Relaxed point defects in AuPt2Se6 (C2/m)

Each is one defect in a periodic cell, named by the atoms that it adds and removes. Nearby atoms may have rearranged, and its site needn't be the most stable one. Unless it was free, the lattice is the bulk crystal's, which may come from another functional.

One Se vacancy (Au6Pt12Se35), relaxed in r2SCAN+rVV10:
53
Lattice="0 11.3111 0 -9.9678 -16.9666 -0.1061 10.0273 16.9666 10.0004" pbc="T T T"
Pt -6.686 -11.311 -0.067
Pt -3.398 -5.656 0.015
Au -0.078 3.833 0.125
Au -0.078 7.478 0.125
Se -7.755 -13.214 1.206
Se -7.755 -9.409 1.206
Se -4.508 -7.524 1.201
Se -7.745 -5.656 1.154
Se -4.508 -3.788 1.201
Se -4.497 0 1.201
Se -1.226 -1.916 1.295
Se -1.226 1.916 1.295
Se -2.374 0 3.442
Se -2.286 -3.779 3.518
Se -2.286 3.779 3.518
Se -5.511 -1.878 3.604
Se -5.511 1.878 3.604
Se -5.511 -5.656 3.669
Se 1.272 5.656 3.707
Se 1.304 9.482 3.772
Se 1.304 13.14 3.772
Pt -3.31 -1.881 4.828
Pt -3.31 1.881 4.828
Pt -3.307 -5.656 4.87
Au 0.045 3.756 4.95
Au 0.045 7.555 4.95
Au 0.036 11.311 4.959
Pt 3.411 16.967 5.031
Pt 3.445 9.423 5.073
Pt 3.445 13.199 5.073
Se -1.183 -1.857 6.179
Se -1.183 1.857 6.179
Se -1.185 5.656 6.196
Se 5.61 16.967 6.222
Se 5.635 13.215 6.283
Se 5.635 20.718 6.283
Se 2.379 7.554 6.363
Se 2.379 15.068 6.363
Se 2.534 11.311 6.531
Se 1.295 9.48 8.425
Se 1.295 13.142 8.425
Se 4.356 11.311 8.508
Se 1.094 5.656 8.72
Se 4.464 7.525 8.668
Se 4.464 15.097 8.668
Se 7.706 16.967 8.666
Se 7.774 20.822 8.822
Se 7.774 24.423 8.822
Au 0.043 0 9.805
Pt 3.337 9.428 9.865
Pt 3.337 13.194 9.865
Pt 6.645 15.069 9.962
Pt 6.645 18.865 9.962
